Relaxed surfaces of Pd7Ni2Sb (P4/nmm)

Miller indices refer to the conventional cell with roughly a = 4.0 Å, c = 18.3 Å. A slab's termination, or an adsorbate's site, needn't be the most stable one. Unless it was free, the lattice is the bulk crystal's, which may come from another functional.

A (001) slab (4 Ni, 14 Pd and 2 Sb atoms, net moment 5.5 μB), relaxed in r2SCAN with the first 8 atoms held:
20
Lattice="3.9918 0 0 0 3.9918 0 0 0 30.648" pbc="T T F"
Pd 2.994 0.998 12.992
Pd 0.998 2.994 12.992
Sb 0.998 0.998 14.891
Pd 2.994 2.994 14.961
Pd 2.994 0.998 16.947
Pd 0.998 2.994 16.947
Ni 0.998 0.998 18.596
Ni 2.994 2.994 18.585
Pd 0.998 0.998 7.143
Sb 2.994 2.994 7.292
Pd 2.994 0.998 9.118
Pd 0.998 2.994 9.118
Pd 0.998 0.998 11.035
Pd 2.994 2.994 11.062
Pd 2.994 0.998 20.236
Pd 0.998 2.994 20.236
Ni 0.998 0.998 21.899
Ni 2.994 2.994 21.907
Pd 2.994 0.998 23.474
Pd 0.998 2.994 23.474

A (100) slab (12 Ni, 42 Pd and 6 Sb atoms, net moment 16.1 μB), relaxed in r2SCAN:
60
Lattice="3.9918 0 0 0 18.3539 0 0 0 24.2596" pbc="T T F"
Pd 0.998 7.142 7.117
Pd 0.998 10.984 7.112
Pd 2.994 13.081 7.103
Pd 0.998 3.346 7.17
Sb 2.994 5.32 7.154
Pd 2.994 9.075 7.182
Pd 0.998 15.161 7.175
Pd 0.998 0.024 7.257
Ni 2.994 1.653 7.311
Ni 2.994 16.758 7.291
Sb 0.998 12.952 8.887
Pd 2.994 7.198 9.147
Pd 0.998 9.096 9.132
Pd 2.994 11.047 9.063
Pd 2.994 15.064 9.123
Pd 2.994 0.071 9.236
Ni 0.998 1.705 9.186
Pd 2.994 3.36 9.152
Pd 0.998 5.299 9.166
Ni 0.998 16.718 9.204
Pd 2.994 13.041 11.007
Pd 2.994 9.167 11.129
Pd 0.998 11.093 11.056
Pd 0.998 15.009 11.1
Ni 2.994 16.663 11.111
Pd 0.998 0.057 11.165
Ni 2.994 1.705 11.196
Pd 0.998 3.367 11.167
Sb 2.994 5.392 11.225
Pd 0.998 7.232 11.18
Sb 0.998 12.962 13.035
Ni 0.998 1.691 13.149
Pd 0.998 9.187 13.131
Pd 2.994 11.122 13.08
Pd 2.994 14.987 13.093
Ni 0.998 16.648 13.064
Pd 2.994 18.297 13.095
Pd 2.994 3.344 13.16
Pd 2.994 7.261 13.204
Pd 0.998 5.313 13.253
Pd 0.998 18.283 15.024
Ni 2.994 1.636 15.056
Pd 0.998 3.29 15.136
Pd 2.994 9.258 15.128
Pd 0.998 11.156 15.113
Pd 2.994 13.055 15.094
Pd 0.998 14.994 15.107
Ni 2.994 16.649 15.074
Pd 0.998 7.307 15.196
Sb 2.994 5.402 15.372
Ni 0.998 16.701 16.948
Ni 0.998 1.596 16.969
Pd 2.994 18.33 17.003
Pd 2.994 3.193 17.085
Pd 2.994 7.37 17.147
Pd 0.998 9.279 17.078
Pd 2.994 11.212 17.143
Sb 0.998 13.034 17.105
Pd 2.994 15.008 17.089
Pd 0.998 5.273 17.157

A (113) slab (16 Ni, 56 Pd and 8 Sb atoms, net moment 21.4 μB), relaxed in r2SCAN with the first 32 atoms held:
80
Lattice="5.6453 0 0 2.8227 20.2132 0 0 0 25.3132" pbc="T T F"
Pd 1.411 6.548 10.609
Pd 4.234 6.548 10.609
Pd 2.823 4.204 11.082
Pd 5.645 4.184 11.073
Pd 4.234 14.301 11.077
Pd 7.057 14.301 11.077
Pd 1.411 1.84 11.545
Pd 4.234 1.84 11.545
Ni 2.823 12.228 11.676
Ni 5.645 12.218 11.671
Sb 2.823 19.738 12.031
Pd 5.645 19.674 12.002
Pd 4.234 10.139 12.266
Pd 7.057 10.139 12.266
Pd 4.234 17.28 12.452
Pd 7.057 17.28 12.452
Pd 2.823 7.745 12.716
Sb 5.645 7.681 12.686
Ni 2.823 15.201 13.047
Ni 5.645 15.19 13.042
Pd 1.411 5.366 13.172
Pd 4.234 5.366 13.172
Pd 2.823 3.001 13.636
Pd 5.645 3.022 13.645
Pd 4.234 13.118 13.64
Pd 7.057 13.118 13.64
Pd 1.411 0.657 14.109
Pd 4.234 0.657 14.109
Ni 2.823 11.035 14.234
Ni 5.645 11.046 14.239
Pd 2.823 18.492 14.565
Sb 5.645 18.555 14.595
Pd 4.236 12.408 7.235
Pd 7.04 12.512 7.26
Pd 2.757 10.066 7.544
Sb 5.634 10.08 7.579
Pd 1.401 7.674 7.993
Pd 4.235 7.71 7.995
Pd 2.825 5.364 8.539
Pd 5.641 5.361 8.555
Pd 7.058 15.421 8.578
Pd 4.232 15.458 8.572
Pd 1.417 3.033 8.985
Pd 4.23 3.03 8.985
Ni 5.601 13.392 9.148
Ni 2.846 13.385 9.164
Pd 5.653 0.69 9.426
Sb 2.826 0.762 9.449
Pd 4.208 11.231 9.702
Pd 7.038 11.317 9.711
Pd 4.228 18.521 9.897
Pd 7.06 18.539 9.895
Sb 2.822 8.803 10.011
Pd 5.668 8.897 10.129
Ni 2.811 16.414 10.463
Ni 5.651 16.404 10.48
Pd 1.412 8.826 14.795
Pd 4.217 8.841 14.83
Pd 4.234 16.176 14.993
Pd 7.048 16.17 15.014
Sb 2.826 6.408 15.266
Pd 5.641 6.507 15.341
Pd 1.411 4.178 15.738
Pd 4.233 4.174 15.739
Ni 2.846 14.08 15.652
Ni 5.613 14.083 15.66
Pd 2.818 1.868 16.173
Pd 5.645 1.868 16.153
Pd 4.23 11.903 16.162
Pd 7.051 11.987 16.185
Ni 5.684 9.935 16.574
Ni 2.77 9.959 16.559
Pd 4.229 19.772 16.677
Pd 7.05 19.783 16.676
Sb 2.8 17.483 17.137
Pd 5.647 17.464 17.132
Pd 7.043 15.1 17.563
Pd 4.219 15.157 17.575
Ni 2.875 13.085 17.901
Ni 5.576 13.098 17.89

A (101) slab (12 Ni, 42 Pd and 6 Sb atoms, net moment 16.3 μB), relaxed in r2SCAN:
60
Lattice="3.9918 0 0 0 18.783 0 0 0 25.664" pbc="T T F"
Sb 0.998 5.025 7.254
Pd 0.998 15.163 7.39
Pd 2.994 6.782 7.559
Pd 0.998 8.618 7.98
Ni 2.994 16.582 7.976
Pd 0.998 18.228 8.135
Pd 2.994 10.482 8.259
Ni 2.994 1.015 8.495
Pd 0.998 2.579 8.597
Pd 0.998 12.484 8.577
Pd 2.994 4.441 9.014
Pd 2.994 14.389 9.111
Pd 0.998 6.368 9.539
Ni 0.998 16.144 9.652
Pd 2.994 8.247 9.9
Pd 2.994 17.85 10.13
Pd 0.998 10.168 10.218
Ni 0.998 0.658 10.364
Sb 2.994 11.989 10.428
Pd 2.994 2.25 10.717
Pd 0.998 13.984 11.02
Sb 0.998 4.15 11.137
Ni 2.994 15.654 11.417
Pd 2.994 5.969 11.47
Pd 0.998 7.899 11.864
Pd 0.998 17.344 11.919
Pd 2.994 9.785 12.202
Ni 2.994 0.223 12.403
Pd 0.998 11.687 12.545
Pd 0.998 1.787 12.692
Pd 2.994 13.602 12.972
Pd 2.994 3.703 13.12
Ni 0.998 15.167 13.261
Pd 0.998 5.604 13.462
Pd 2.994 16.828 13.745
Pd 2.994 7.491 13.8
Pd 0.998 9.42 14.194
Ni 0.998 18.519 14.247
Sb 2.994 11.24 14.527
Pd 2.994 1.405 14.644
Pd 0.998 13.14 14.948
Sb 0.998 3.4 15.236
Ni 2.994 14.731 15.3
Pd 2.994 5.222 15.446
Pd 0.998 16.322 15.534
Pd 0.998 7.143 15.764
Ni 2.994 18.028 16.012
Pd 2.994 9.021 16.125
Pd 0.998 1 16.553
Pd 0.998 10.949 16.65
Pd 2.994 2.906 17.087
Pd 2.994 12.811 17.067
Ni 0.998 14.375 17.169
Pd 0.998 4.907 17.405
Pd 2.994 15.945 17.529
Pd 2.994 6.772 17.684
Ni 0.998 17.59 17.688
Pd 0.998 8.607 18.105
Pd 2.994 0.227 18.274
Sb 2.994 10.365 18.41
